Relaxed point defects in Re9Si10Al8 (I4mm)

Each is one defect in a periodic cell, named by the atoms that it adds and removes. Nearby atoms may have rearranged, and its site needn't be the most stable one. Unless it was free, the lattice is the bulk crystal's, which may come from another functional.

One interstitial H atom (Al16HRe18Si20), relaxed in r2SCAN with the lattice free:
55
Lattice="0.0005 -0.0002 -7.9624 -9.5631 -0.0003 0.0006 0.0003 9.5438 0.0003" pbc="T T T"
Re -9.543 0.013 -7.895
Re -6.363 0.013 -7.944
Re -3.163 0.018 -7.943
Re -9.542 3.183 -7.944
Re -9.547 6.377 -7.94
Si -7.942 1.609 -6.705
Si -4.768 1.611 -6.729
Si -1.578 1.609 -6.706
Si -7.941 4.775 -6.739
Si -4.746 4.756 -6.709
Si -1.602 4.755 -6.747
Si -7.941 7.962 -6.716
Si -4.746 7.977 -6.745
Si -1.598 7.979 -6.72
Al -6.329 0.011 -5.354
Al -9.546 3.215 -5.353
Al -0.129 6.342 -5.383
Al -6.207 6.367 -5.373
Si -9.547 0.015 -5.331
Al -3.194 0.021 -5.349
Al -6.353 3.191 -5.342
Al -3.171 3.181 -5.337
Al -3.17 6.37 -5.343
H -7.952 6.375 -4.8
Re -7.977 1.573 -3.997
Re -4.765 1.606 -3.959
Re -1.547 1.576 -3.995
Re -7.946 4.779 -3.968
Re -1.587 4.773 -3.954
Re -7.978 7.999 -4.001
Re -4.756 7.965 -3.955
Re -1.553 7.996 -3.991
Re -4.756 4.774 -3.905
Si -9.548 0.016 -2.705
Si -6.363 0.016 -2.744
Si -3.158 0.021 -2.743
Si -9.549 3.173 -2.744
Si -6.36 3.176 -2.721
Si -3.162 3.172 -2.719
Si -6.334 6.38 -2.697
Si -3.16 6.38 -2.718
Si -0.013 6.384 -2.721
Al -7.952 1.599 -1.36
Al -4.767 1.574 -1.37
Al -1.569 1.599 -1.359
Al -7.976 4.782 -1.371
Al -1.554 4.773 -1.369
Al -7.952 7.965 -1.36
Al -4.758 7.997 -1.369
Al -1.578 7.974 -1.357
Si -4.76 4.776 -1.346
Re -6.331 3.216 -0.018
Re -3.196 3.209 -0.017
Re -6.326 6.346 -0.013
Re -3.195 6.345 -0.019
